Relaxed surfaces of S7Hf4Na (R3m)

Miller indices refer to the conventional cell with roughly a = 3.6 Å, c = 64.8 Å. A slab's termination, or an adsorbate's site, needn't be the most stable one. Unless it was free, the lattice is the bulk crystal's, which may come from another functional.

A (0001) slab (4 Hf, 1 Na and 7 S atoms), relaxed in r2SCAN+rVV10 with the first 5 atoms held:
12
Lattice="3.6438 0 0 -1.8219 3.1556 0 0 0 33.3447" pbc="T T F"
S 0 2.104 13.41
Hf 0 0 14.811
S 1.822 1.052 16.356
Na 0 2.104 18.206
S 0 0 20.056
S 0 0 7.489
Hf 0 2.104 8.919
S 1.822 1.052 10.355
Hf 1.822 1.052 21.597
S 0 2.104 22.982
Hf 0 0 24.424
S 1.822 1.052 25.85
